Relaxed crystal structures

K2PtAs2 (Cmcm), relaxed in HSE06:
{"group": "Cmcm", "cell": {"a": 6.509, "b": 14.262, "c": 6.186}, "sites": [["K", "4c", 0, 0.2047, 0.25], ["K", "4c", 0, 0.5795, 0.25], ["Pt", "4a", 0, 0, 0], ["As", "8g", 0.1853, 0.8906, 0.25]]}

CsTbTe4 (P4/nbm), relaxed in HSE06:
{"group": "P4/nbm", "origin": 2, "cell": {"a": 6.879, "c": 9.523}, "sites": [["Cs", "2a", 0.25, 0.25, 0], ["Tb", "2b", 0.25, 0.25, 0.5], ["Te", "8m", 0.107, 0.893, 0.3095]]}
